Relaxed crystal structures

Ca2CuO3 (Immm), relaxed in r2SCAN+U:
{"group": "Immm", "cell": {"a": 3.242, "b": 3.776, "c": 12.184}, "sites": [["Cu", "2a", 0, 0, 0], ["O", "2d", 0.5, 0, 0.5], ["O", "4i", 0, 0, 0.1608], ["Ca", "4i", 0, 0, 0.3501]]}

La2Cu2O5 (Pbam), relaxed in r2SCAN+U:
{"group": "Pbam", "cell": {"a": 10.732, "b": 10.838, "c": 3.921}, "sites": [["La", "4g", 0.0326, 0.2386, 0], ["La", "4g", 0.2444, 0.9721, 0], ["Cu", "2b", 0, 0, 0.5], ["Cu", "2d", 0, 0.5, 0.5], ["Cu", "4h", 0.211, 0.7217, 0.5], ["O", "2a", 0, 0, 0], ["O", "2c", 0, 0.5, 0], ["O", "4g", 0.2162, 0.7283, 0], ["O", "4h", 0.0793, 0.8372, 0.5], ["O", "4h", 0.1231, 0.3708, 0.5], ["O", "4h", 0.182, 0.0856, 0.5]]}

Nd2Cu2O5 (Pbam), relaxed in r2SCAN+U:
{"group": "Pbam", "cell": {"a": 5.728, "b": 10.016, "c": 3.77}, "sites": [["Nd", "4h", 0.3549, 0.3495, 0.5], ["Cu", "4g", 0.3106, 0.0936, 0], ["O", "4h", 0.2751, 0.0993, 0.5], ["O", "4g", 0.5891, 0.2034, 0], ["O", "2a", 0, 0, 0]]}

Ac2Cu2O5 (Pbam), relaxed in r2SCAN+U:
{"group": "Pbam", "cell": {"a": 5.588, "b": 10.849, "c": 3.961}, "sites": [["Ac", "4h", 0.2956, 0.3626, 0.5], ["Cu", "4g", 0.2818, 0.11, 0], ["O", "4h", 0.2875, 0.103, 0.5], ["O", "4g", 0.5538, 0.2169, 0], ["O", "2a", 0, 0, 0]]}

La2Cu2O5 (Cc), relaxed in r2SCAN+U:
{"group": "Cc", "cell": {"a": 17.548, "b": 5.352, "c": 5.332, "beta": 107.51}, "sites": [["La", "4a", 0, 0.2456, 0], ["La", "4a", 0.2249, 0.2533, 0.2355], ["Cu", "4a", 0.1126, 0.2503, 0.6165], ["Cu", "4a", 0.3627, 0.2112, 0.8295], ["O", "4a", 0.1074, 0.4655, 0.3268], ["O", "4a", 0.1182, 0.0311, 0.9031], ["O", "4a", 0.2533, 0.2741, 0.7628], ["O", "4a", 0.3628, 0.175, 0.4472], ["O", "4a", 0.4719, 0.2769, 0.9874]]}

La2CuO4 (Cmce), relaxed in r2SCAN+U:
{"group": "Cmce", "cell": {"a": 5.342, "b": 13.097, "c": 5.477}, "sites": [["La", "8f", 0, 0.3611, 0.0117], ["Cu", "4a", 0, 0, 0], ["O", "8e", 0.25, 0.0107, 0.25], ["O", "8f", 0, 0.1854, 0.9456]]}

Ac2Cu2O5 (Pbam), relaxed in r2SCAN+U:
{"group": "Pbam", "cell": {"a": 11.029, "b": 11.053, "c": 3.977}, "sites": [["Ac", "4g", 0.0297, 0.2396, 0], ["Ac", "4g", 0.2428, 0.9767, 0], ["Cu", "2b", 0, 0, 0.5], ["Cu", "2d", 0, 0.5, 0.5], ["Cu", "4h", 0.2157, 0.7267, 0.5], ["O", "2a", 0, 0, 0], ["O", "2c", 0, 0.5, 0], ["O", "4g", 0.2134, 0.7248, 0], ["O", "4h", 0.0928, 0.8473, 0.5], ["O", "4h", 0.1224, 0.3769, 0.5], ["O", "4h", 0.1688, 0.102, 0.5]]}

Ac2Cu2O5 (P42/m), relaxed in r2SCAN+U:
{"group": "P4_2/m", "cell": {"a": 6.867, "c": 5.637}, "sites": [["Ac", "4j", 0.2714, 0.1084, 0], ["Cu", "4j", 0.3254, 0.5842, 0], ["O", "2e", 0, 0, 0.25], ["O", "8k", 0.2229, 0.4086, 0.2567]]}
